Relaxed surfaces of TiFeSb (F-43m)

Miller indices refer to the conventional cell with roughly a = 5.9 Å. A slab's termination, or an adsorbate's site, needn't be the most stable one. Unless it was free, the lattice is the bulk crystal's, which may come from another functional.

A (110) slab with N added as an adsorbate (8 Fe, 1 N, 8 Sb and 8 Ti atoms, net moment 10.9 μB), relaxed in r2SCAN with the first 12 atoms held:
25
Lattice="4.2408 5.9974 0 -4.2408 5.9974 0 0 0 21.0612" pbc="T T F"
Sb 0 3.03 6.015
Sb 0 9.027 6.015
Fe -2.12 7.524 6.092
Fe 2.12 7.524 6.092
Ti 0 5.913 6.257
Ti 0 11.91 6.257
Fe 0 4.533 8.208
Ti -2.12 8.99 8.213
Ti 2.12 8.99 8.213
Fe 0 10.53 8.208
Sb -2.12 5.996 8.26
Sb 2.12 5.996 8.26
Sb 0 8.918 10.136
Sb 0 2.973 10.4
Ti 0 5.932 10.398
Fe -2.112 7.479 10.37
Fe 2.112 7.479 10.37
Ti 0 11.941 10.542
Ti -1.612 9.163 12.399
Ti 1.612 9.163 12.399
Fe 0 4.463 12.555
Sb -1.971 6.2 12.629
Sb 1.971 6.2 12.629
Fe 0 11.093 13.017
N 0 9.217 13.355

A (110) slab (8 Fe, 8 Sb and 8 Ti atoms, net moment 7.9 μB), relaxed in r2SCAN with the first 12 atoms held:
24
Lattice="4.2408 5.9974 0 -4.2408 5.9974 0 0 0 21.0612" pbc="T T F"
Sb 0 3.03 6.015
Sb 0 9.027 6.015
Fe -2.12 7.524 6.092
Fe 2.12 7.524 6.092
Ti 0 5.913 6.257
Ti 0 11.91 6.257
Fe 0 4.533 8.208
Ti -2.12 8.99 8.213
Ti 2.12 8.99 8.213
Fe 0 10.53 8.208
Sb -2.12 5.996 8.26
Sb 2.12 5.996 8.26
Sb 0 2.994 10.302
Sb 0 8.988 10.301
Ti 0 5.983 10.353
Fe -2.123 7.53 10.359
Fe 2.123 7.53 10.359
Ti 0 11.978 10.352
Ti -2.129 8.91 12.307
Ti 2.129 8.91 12.307
Fe 0 4.525 12.474
Fe 0 10.513 12.466
Sb -2.124 6.024 12.551
Sb 2.124 6.024 12.551
